Relaxed structures from a DFT study of these cases:
- MoF6 adsorbed on a full inhibitor layer of ethanol (bound by EtOH + OH* → C2H5O* + H2O; 5.4 per nm²) on amorphous Al2O3 with 7.2 OH per nm²
- the reaction [C2H5O]* + MoF6 → F* + [C2H5O]MoF5 at a full inhibitor layer of ethanol (bound by EtOH + OH* → C2H5O* + H2O; 5.4 per nm²) on amorphous Al2O3 with 7.2 OH per nm²
- the reaction O-H* + MoF6 → O-MoF5* + HF at a full inhibitor layer of ethanol (bound by EtOH + OH* → C2H5O* + H2O; 5.4 per nm²) on amorphous Al2O3 with 7.2 OH per nm²
- the reaction MoF6 → MoF5* + F* at a full inhibitor layer of ethanol (bound by EtOH + OH* → C2H5O* + H2O; 5.4 per nm²) on amorphous Al2O3 with 7.2 OH per nm²
- MoF6 adsorbed on a full inhibitor layer of ethanol (bound by EtOH + OH* → C2H5O* + H2O; 5.4 per nm²), less one molecule per cell, on amorphous Al2O3 with 7.2 OH per nm²
- the reaction [C2H5O]* + MoF6 → F* + [C2H5O]MoF5 at a full inhibitor layer of ethanol (bound by EtOH + OH* → C2H5O* + H2O; 5.4 per nm²), less one molecule per cell, on amorphous Al2O3 with 7.2 OH per nm²
- the reaction O-H* + MoF6 → O-MoF5* + HF at a full inhibitor layer of ethanol (bound by EtOH + OH* → C2H5O* + H2O; 5.4 per nm²), less one molecule per cell, on amorphous Al2O3 with 7.2 OH per nm²
- the reaction MoF6 → MoF5* + F* at a full inhibitor layer of ethanol (bound by EtOH + OH* → C2H5O* + H2O; 5.4 per nm²), less one molecule per cell, on amorphous Al2O3 with 7.2 OH per nm²

They can include metastable forms and reference structures, such as a clean host or a free molecule. Learned potentials proposed many of the starting structures, and made any amorphous part.

A slab (Al36C10F6H34MoO61), relaxed in r2SCAN+rVV10 with the first 52 atoms held:
148
Lattice="10.3634 0 0 -0.0736 10.699 0 0 0 27.5" pbc="T T F"
H 0.559 4.656 6
H 9.607 0.713 6.199
H 5.632 10.403 6.731
O 0.467 5.129 6.829
O 9.748 10.666 6.761
H 9.216 6.821 7.071
O 5.081 10.394 7.52
H 5.85 3.325 7.611
H 1.074 0.032 7.696
O 8.667 6.339 7.703
O 9.895 2.857 7.856
O 7.309 9.059 7.923
O 7.394 1.112 8.008
O 5.21 2.731 8.013
O 2.407 3.369 8.13
Al 9.449 4.684 8.081
Al 1.776 5.05 8.104
O 2.843 6.349 8.106
Al 8.641 10.293 8.097
O 1.708 0.529 8.281
Al 1.059 2.227 8.485
Al 5.694 1.061 8.626
O 7.882 4.029 8.639
O 9.609 8.793 8.656
Al 8.473 2.212 8.85
Al 5.698 9.097 8.78
Al 8.071 7.672 8.858
O 3.776 9.044 9.201
Al 3.864 3.176 9.336
O 0.419 4.942 9.326
O 9.387 0.712 9.424
Al 3.141 7.388 9.432
O 4.031 1.361 9.509
O 6.329 7.542 9.528
Al 2.936 10.63 9.5
O 5.972 10.427 9.972
Al 6.879 4.149 10.114
O 0.801 2.328 10.245
O 5.134 4.168 10.174
Al 10.305 8.272 10.16
O 1.593 7.613 10.329
O 9.011 7.104 10.36
O 7.605 2.534 10.503
O 2.728 4.054 10.619
Al 0.226 0.58 10.739
O 4.096 6.629 10.674
Al 0.954 4.024 10.781
O 1.936 10.629 10.955
O 7.274 5.504 11.122
Al 5.875 6.843 11.183
O 9.971 9.604 11.252
Al 4.009 4.947 11.604
Al 5.87 10.125 11.642
Al 8.895 5.922 11.704
O 10.084 4.568 11.963
Al 8.005 1.82 12.099
Al 2.004 7.277 12.08
O 9.721 1.301 12.206
O 6.356 8.458 12.199
O 4.376 10.559 12.513
O 6.866 0.552 12.591
O 2.485 5.641 12.585
O 5.238 5.968 12.616
O 0.304 7.446 12.682
Al 2.541 10.428 12.678
O 4.5 3.581 12.766
Al 10.114 9.154 12.904
O 2.751 8.557 13.047
O 7.588 3.124 13.171
O 2.298 1.476 13.314
O 8.65 5.938 13.516
O 0.901 10.263 13.523
Al 0.365 1.249 13.737
Al 3.518 2.564 13.788
Al 6.006 3.36 13.8
Al 9.734 4.361 13.856
Al 7.084 8.533 13.871
O 8.83 8.617 13.942
Al 5.379 0.242 14.036
Al 2.281 5.416 14.321
Al 5.148 6.174 14.314
O 0.156 2.886 14.355
Al 9.967 7.064 14.449
O 5.059 1.916 14.495
O 0.587 5.538 14.592
O 3.513 6.625 14.846
O 6.511 7.164 14.796
O 6.626 9.997 14.806
O 2.922 3.848 14.916
O 6.035 4.743 14.928
Al 2.851 8.37 14.901
O 3.919 9.961 14.946
O 9.44 0.817 14.984
Al 7.661 5.65 15.094
O 0.997 8.085 15.167
O 8.642 4.187 15.372
Al 8.017 10.689 15.714
Al 9.249 2.527 15.761
O 8.867 6.798 15.941
H 3.977 10.098 15.906
H 0.855 8.329 16.089
O 7.594 1.64 16.289
C 2.735 3.465 16.327
H 8.547 7.651 16.311
H 3.37 2.591 16.489
H 1.691 3.177 16.46
F 2.953 8.447 16.635
H 5.656 1.858 16.946
O 8.399 9.439 16.866
H 4.192 4.879 17.055
H 2.519 5.473 17.113
O 10.132 2.474 17.248
C 3.155 4.591 17.237
C 6.667 2.107 17.276
H 6.741 3.199 17.298
F 1.972 0.401 17.389
H -0.021 9.244 17.562
H 9.897 5.153 17.682
C 9.362 9.633 17.889
F 4.339 10.547 17.853
H 9.598 0.005 18.078
H 3.066 4.251 18.268
H 8.471 4.368 18.352
C 10.263 3.159 18.451
C 9.549 4.501 18.485
H 6.85 0.424 18.6
C 6.944 1.511 18.637
H 3.558 7.486 18.609
H 0.97 3.322 18.662
H 1.117 6.954 18.667
Mo 2.929 0.187 18.949
F 3.471 1.97 18.865
H 7.948 1.765 18.977
H 8.847 7.846 18.984
C 8.942 8.922 19.157
O 2.567 9.137 19.172
H 9.901 2.532 19.281
H 6.218 1.885 19.363
H 9.71 4.996 19.448
C 2.934 7.796 19.452
H 7.978 9.299 19.504
C 1.697 6.942 19.59
H 1.996 5.913 19.792
F 1.45 0.712 19.912
H 9.678 9.085 19.948
H 1.068 7.288 20.409
H 3.53 7.829 20.37
F 4.02 0.136 20.454

A slab (Al36C8FH29O60), relaxed in r2SCAN+rVV10 with the first 52 atoms held:
134
Lattice="10.3634 0 0 -0.0736 10.699 0 0 0 27.5" pbc="T T F"
H 0.559 4.656 6
H 9.607 0.713 6.199
H 5.632 10.403 6.731
O 0.467 5.129 6.829
O 9.748 10.666 6.761
H 9.216 6.821 7.071
O 5.081 10.394 7.52
H 5.85 3.325 7.611
H 1.074 0.032 7.696
O 8.667 6.339 7.703
O 9.895 2.857 7.856
O 7.309 9.059 7.923
O 7.394 1.112 8.008
O 5.21 2.731 8.013
O 2.407 3.369 8.13
Al 9.449 4.684 8.081
Al 1.776 5.05 8.104
O 2.843 6.349 8.106
Al 8.641 10.293 8.097
O 1.708 0.529 8.281
Al 1.059 2.227 8.485
Al 5.694 1.061 8.626
O 7.882 4.029 8.639
O 9.609 8.793 8.656
Al 8.473 2.212 8.85
Al 5.698 9.097 8.78
Al 8.071 7.672 8.858
O 3.776 9.044 9.201
Al 3.864 3.176 9.336
O 0.419 4.942 9.326
O 9.387 0.712 9.424
Al 3.141 7.388 9.432
O 4.031 1.361 9.509
O 6.329 7.542 9.528
Al 2.936 10.63 9.5
O 5.972 10.427 9.972
Al 6.879 4.149 10.114
O 0.801 2.328 10.245
O 5.134 4.168 10.174
Al 10.305 8.272 10.16
O 1.593 7.613 10.329
O 9.011 7.104 10.36
O 7.605 2.534 10.503
O 2.728 4.054 10.619
Al 0.226 0.58 10.739
O 4.096 6.629 10.674
Al 0.954 4.024 10.781
O 1.936 10.629 10.955
O 7.274 5.504 11.122
Al 5.875 6.843 11.183
O 9.971 9.604 11.252
Al 4.009 4.947 11.604
Al 5.871 10.121 11.638
Al 8.895 5.921 11.704
O 10.084 4.567 11.961
Al 8.004 1.82 12.097
Al 2.005 7.278 12.083
O 9.719 1.3 12.201
O 6.361 8.456 12.194
O 4.377 10.562 12.499
O 6.861 0.554 12.59
O 2.489 5.645 12.591
O 5.235 5.972 12.62
O 0.307 7.447 12.688
Al 2.545 10.425 12.68
O 4.498 3.585 12.766
Al 10.112 9.154 12.904
O 2.752 8.555 13.052
O 7.588 3.124 13.169
O 2.295 1.476 13.313
O 8.65 5.934 13.514
O 0.902 10.259 13.528
Al 0.362 1.245 13.731
Al 3.516 2.567 13.784
Al 6.005 3.364 13.798
Al 9.73 4.357 13.855
Al 7.083 8.526 13.868
O 8.829 8.616 13.94
Al 5.388 0.252 14.017
Al 2.281 5.423 14.327
Al 5.144 6.176 14.322
O 0.149 2.88 14.353
O 5.058 1.921 14.49
Al 9.969 7.059 14.453
O 0.585 5.528 14.591
O 6.511 7.162 14.795
O 6.616 9.99 14.797
O 2.913 3.844 14.917
O 6.034 4.743 14.928
O 3.51 6.629 14.869
Al 2.846 8.379 14.912
O 3.908 9.995 14.914
O 9.425 0.811 14.962
Al 7.66 5.649 15.096
O 1.006 8.058 15.188
O 8.638 4.18 15.372
Al 9.233 2.514 15.748
Al 8.014 10.674 15.699
O 8.864 6.794 15.936
H 3.921 10.113 15.875
H 0.908 8.194 16.139
O 7.57 1.625 16.263
C 2.642 3.432 16.304
H 8.548 7.648 16.308
H 3.026 2.411 16.404
H 1.562 3.393 16.432
F 2.957 8.56 16.634
H 5.645 1.896 16.927
O 8.402 9.435 16.855
H 4.403 4.413 17.064
O 10.092 2.409 17.245
H 2.922 5.373 17.227
C 6.667 2.077 17.274
C 3.333 4.361 17.271
H 6.788 3.162 17.358
H 0.054 9.491 17.359
H 0.01 5.095 17.545
C 9.428 9.611 17.826
H 8.817 4.654 18.224
H 9.416 10.638 18.213
H 3.19 3.99 18.287
C 10.324 3.112 18.423
C 9.896 4.57 18.375
H 6.793 0.318 18.519
C 6.915 1.4 18.603
H 9.294 7.591 18.575
H 1.034 3.064 18.667
H 7.926 1.607 18.955
C 9.256 8.616 18.953
H 6.206 1.766 19.349
H 9.814 2.615 19.265
H 10.152 5.076 19.31
H 8.293 8.763 19.446
H 10.049 8.736 19.695

A molecule (C2F5H5MoO), relaxed in r2SCAN+rVV10:
14
C2F5H5MoO
C -0.611 -1.967 -0.1
C 0.572 -1.151 -0.571
O 0.206 0.212 -0.706
H -1.433 -1.907 -0.813
H -0.958 -1.615 0.871
H -0.306 -3.01 -0.006
H 1.397 -1.178 0.149
H 0.937 -1.476 -1.548
Mo 0.047 1.753 0.238
F 0.025 3.118 1.477
F -1.525 1.167 1.023
F -0.972 2.655 -1.001
F 1.086 0.866 1.508
F 1.536 2.534 -0.52
